Relaxed structures: Pnma SrIn2O4(001) on R-3m AgScO2(01-12)

2 cells of SrIn2O4(001) on 3 of AgScO2(01-12), with [010] along [01-1-1]; the film is strained by −1.4% and −2.4% in the plane and +1.6% along its normal. The learned potential PET-MAD placed the film on the substrate, for up to three pairs of terminations. DFT then relaxed up to 6 Å on each side of the interface, with the rest of the substrate held and the rest of the film rigid, and the same atoms of each slab alone.

The interface (21 Ag, 32 In, 106 O, 21 Sc and 16 Sr atoms), relaxed in r2SCAN+rVV10:
196
Lattice="0 6.4604 0 -9.5981 0 0 0 0 53.76" pbc="T T F"
O -6.4 3.623 6.572
O -3.201 3.623 6.572
O -0.001 3.623 6.572
Ag -6.4 1.649 7.152
Ag -3.2 1.649 7.152
Ag -0.001 1.649 7.152
Sc -7.997 4.682 7.162
Sc -4.798 4.682 7.162
Sc -1.598 4.682 7.162
O -6.399 6.079 7.598
O -3.199 6.079 7.598
O 0 6.079 7.598
O -7.998 4.469 9.176
O -4.799 4.469 9.176
O -1.599 4.469 9.176
Sc -6.399 5.757 9.682
Sc -3.2 5.757 9.682
Sc 0 5.757 9.682
Ag -7.998 2.486 9.758
Ag -4.798 2.486 9.758
Ag -1.599 2.486 9.758
O -7.997 0.5 10.293
O -4.798 0.5 10.293
O -1.599 0.5 10.293
O -6.399 5.272 11.752
O -3.199 5.272 11.752
O 0 5.272 11.752
Sc -7.998 0.061 12.343
Sc -4.799 0.061 12.343
Sc -1.6 0.061 12.343
Ag -6.399 3.292 12.343
Ag -3.199 3.292 12.343
Ag 0 3.292 12.343
O -6.399 1.311 12.934
O -3.199 1.311 12.934
O 0 1.311 12.934
O -7.998 6.064 14.407
O -4.799 6.064 14.407
O -1.6 6.064 14.407
Sc -6.399 0.854 14.998
Sc -3.199 0.854 14.998
Sc 0 0.854 14.998
Ag -7.998 4.084 14.998
Ag -4.799 4.084 14.998
Ag -1.6 4.084 14.998
O -7.998 2.103 15.589
O -4.799 2.103 15.589
O -1.6 2.103 15.589
O -6.399 0.396 17.062
O -3.199 0.396 17.062
O 0 0.396 17.062
Sc -7.998 1.646 17.653
Sc -4.799 1.646 17.653
Sc -1.6 1.646 17.653
Ag -6.399 4.876 17.653
Ag -3.199 4.876 17.653
Ag 0 4.876 17.653
O -6.399 2.896 18.244
O -3.199 2.896 18.244
O 0 2.896 18.244
O -7.964 1.196 19.706
O -4.792 1.244 19.721
O -1.633 1.171 19.706
Ag -8.038 5.671 20.186
Ag -4.757 5.712 20.208
Sc -0.034 2.334 20.296
Sc -6.363 2.461 20.295
Sc -3.19 2.508 20.328
Ag -1.612 5.64 20.337
O -8.046 3.693 20.747
O -4.825 3.753 20.803
O -1.508 3.635 20.897
O -9.544 1.96 22.4
O -3.28 2.169 22.387
Ag -6.402 0.096 22.526
O -6.423 2.18 22.47
Ag -3.182 0.163 22.749
Sc -8.042 3.444 22.697
Sc -4.736 3.617 22.943
Sc -1.633 3.24 23.01
Ag -0.037 6.397 22.993
O -2.997 4.648 23.064
O -6.561 4.67 23.362
O -9.535 4.388 23.746
O -4.445 0.719 24.904
O -4.587 3.805 24.991
O -1.682 2.513 25.192
Sr -6.725 0.854 25.518
Sr -6.823 4.12 25.746
O -1.712 5.766 25.674
In -0.44 4.154 25.894
In -0.513 0.921 26.039
In -3.751 5.542 25.978
In -3.681 2.297 26.083
O -8.582 2.457 26.147
O -8.539 5.809 26.305
O -5.68 5.675 27.148
O -5.768 2.397 27.182
O -3.292 4.004 27.534
O -3.274 0.848 27.612
O -0.372 4.064 28.074
O -0.409 0.905 28.162
In -8.556 2.471 28.543
In -8.583 5.712 28.542
In -5.231 0.818 28.573
In -5.211 4.037 28.564
Sr -2.126 5.677 29.029
Sr -2.111 2.468 29.126
O -7.288 4.085 29.208
O -7.298 0.841 29.259
O -4.683 2.443 29.872
O -4.664 5.661 29.852
O -9.463 2.456 30.574
O -9.463 5.686 30.574
O -2.473 0.842 31.151
O -2.473 4.072 31.151
Sr -6.924 2.456 31.317
Sr -6.924 5.687 31.317
In -3.779 2.455 31.829
In -3.779 5.686 31.829
In -0.437 0.84 31.88
In -0.437 4.071 31.88
O -5.236 0.838 32.251
O -5.236 4.068 32.251
O -8.078 0.853 32.886
O -8.078 4.084 32.886
O -0.846 2.451 33.352
O -0.846 5.682 33.352
O -3.689 2.469 33.991
O -3.689 5.699 33.991
In -5.144 0.85 34.411
In -8.487 2.467 34.36
In -5.144 4.08 34.411
In -8.487 5.697 34.36
Sr -2 0.851 34.924
Sr -2 4.081 34.924
O -6.452 2.463 35.089
O -6.452 5.693 35.089
O -9.061 0.851 35.665
O -9.061 4.081 35.665
O -4.261 0.851 36.424
O -4.261 4.082 36.424
O -1.653 2.462 37
O -1.653 5.692 37
Sr -6.8 0.854 37.165
Sr -6.8 4.084 37.165
In -0.346 0.848 37.679
In -3.689 2.467 37.729
In -0.346 4.078 37.679
In -3.689 5.697 37.729
O -8.488 2.467 38.098
O -8.488 5.697 38.098
O -5.646 2.455 38.736
O -5.646 5.685 38.736
O -3.279 0.854 39.203
O -3.279 4.084 39.203
O -0.436 0.835 39.838
O -0.436 4.065 39.838
In -5.235 0.842 40.21
In -5.235 4.072 40.21
In -8.576 2.454 40.259
In -8.576 5.684 40.259
Sr -2.124 2.454 40.772
Sr -2.124 5.684 40.772
O -7.271 0.841 40.938
O -7.271 4.071 40.938
O -4.664 2.457 41.515
O -4.664 5.687 41.515
O -9.471 2.455 42.236
O -9.471 5.685 42.236
O -2.492 0.841 42.845
O -2.492 4.071 42.845
Sr -6.954 2.458 43.027
Sr -6.954 5.688 43.027
In -0.415 0.84 43.547
In -3.754 2.457 43.538
In -0.415 4.07 43.547
In -3.754 5.687 43.538
O -5.189 0.842 43.914
O -5.189 4.072 43.914
O -8.103 0.842 44.57
O -8.103 4.072 44.57
O -1.014 2.455 44.915
O -1.014 5.685 44.915
O -3.818 2.456 45.913
O -3.818 5.686 45.913
In -5.391 0.842 46.017
In -5.391 4.072 46.017
In -8.566 2.454 46.185
In -8.566 5.684 46.185
Sr -1.996 0.84 46.433
Sr -1.996 4.071 46.433
O -6.496 2.457 46.649
O -6.496 5.687 46.649
O -9.403 0.839 47.186
O -9.403 4.069 47.186

The strained slab of Pnma SrIn2O4(001) alone (32 In, 64 O and 16 Sr atoms), relaxed in r2SCAN+rVV10:
112
Lattice="0 6.4604 0 -9.5981 0 0 0 0 35.84" pbc="T T F"
O -4.585 0.84 6.776
O -4.586 4.07 6.776
O -1.69 2.456 7.317
O -1.69 5.686 7.317
Sr -6.774 0.841 7.523
Sr -6.775 4.071 7.523
In -3.754 2.455 7.792
In -3.754 5.685 7.792
In -0.577 0.841 7.945
In -0.577 4.071 7.945
O -8.604 2.456 8.056
O -8.604 5.687 8.056
O -5.798 2.456 9.044
O -5.798 5.686 9.044
O -3.293 0.841 9.395
O -3.293 4.072 9.394
O -0.388 0.841 10.046
O -0.388 4.072 10.046
In -5.21 0.841 10.418
In -8.556 2.456 10.436
In -5.21 4.071 10.418
In -8.555 5.687 10.436
Sr -2.149 2.457 10.944
Sr -2.149 5.687 10.944
O -7.285 0.841 11.112
O -7.285 4.072 11.112
O -4.665 2.456 11.723
O -4.665 5.686 11.722
O -9.457 2.456 12.449
O -9.457 5.686 12.449
O -2.467 0.842 13.026
O -2.467 4.072 13.026
Sr -6.918 2.457 13.192
Sr -6.918 5.687 13.192
In -3.773 2.456 13.704
In -3.773 5.686 13.704
In -0.431 0.841 13.755
In -0.431 4.071 13.755
O -5.23 0.838 14.125
O -5.23 4.068 14.125
O -8.072 0.854 14.761
O -8.072 4.084 14.761
O -0.84 2.452 15.227
O -0.84 5.682 15.227
O -3.683 2.469 15.866
O -3.683 5.699 15.866
In -8.481 2.467 16.235
In -8.481 5.697 16.235
In -5.138 0.85 16.286
In -5.138 4.08 16.286
Sr -1.994 0.851 16.799
Sr -1.994 4.082 16.799
O -6.446 2.463 16.964
O -6.446 5.694 16.964
O -9.055 0.851 17.54
O -9.055 4.081 17.54
O -4.255 0.852 18.299
O -4.255 4.082 18.299
O -1.647 2.462 18.875
O -1.647 5.693 18.875
Sr -6.794 0.854 19.04
Sr -6.794 4.085 19.04
In -0.341 0.848 19.554
In -3.683 2.467 19.603
In -0.341 4.078 19.554
In -3.683 5.697 19.603
O -8.482 2.467 19.973
O -8.482 5.698 19.973
O -5.64 2.455 20.611
O -5.64 5.685 20.611
O -3.273 0.854 21.077
O -3.273 4.084 21.077
O -0.429 0.836 21.713
O -0.429 4.066 21.713
In -5.229 0.842 22.085
In -8.57 2.455 22.134
In -5.229 4.072 22.085
In -8.57 5.685 22.134
Sr -2.118 2.454 22.647
Sr -2.118 5.685 22.647
O -7.265 0.841 22.813
O -7.265 4.072 22.813
O -4.658 2.457 23.39
O -4.658 5.688 23.39
O -9.465 2.455 24.111
O -9.465 5.686 24.111
O -2.486 0.841 24.72
O -2.486 4.071 24.72
Sr -6.948 2.458 24.902
Sr -6.948 5.688 24.902
In -0.409 0.84 25.422
In -3.748 2.457 25.413
In -0.409 4.071 25.422
In -3.748 5.687 25.413
O -5.183 0.842 25.788
O -5.183 4.072 25.788
O -8.097 0.842 26.445
O -8.097 4.072 26.445
O -1.008 2.455 26.789
O -1.008 5.686 26.789
O -3.812 2.457 27.787
O -3.812 5.687 27.787
In -5.385 0.842 27.892
In -5.385 4.072 27.892
In -8.56 2.454 28.06
In -8.56 5.684 28.06
Sr -1.99 0.841 28.308
Sr -1.99 4.071 28.308
O -6.49 2.457 28.523
O -6.49 5.687 28.523
O -9.397 0.839 29.061
O -9.397 4.069 29.061
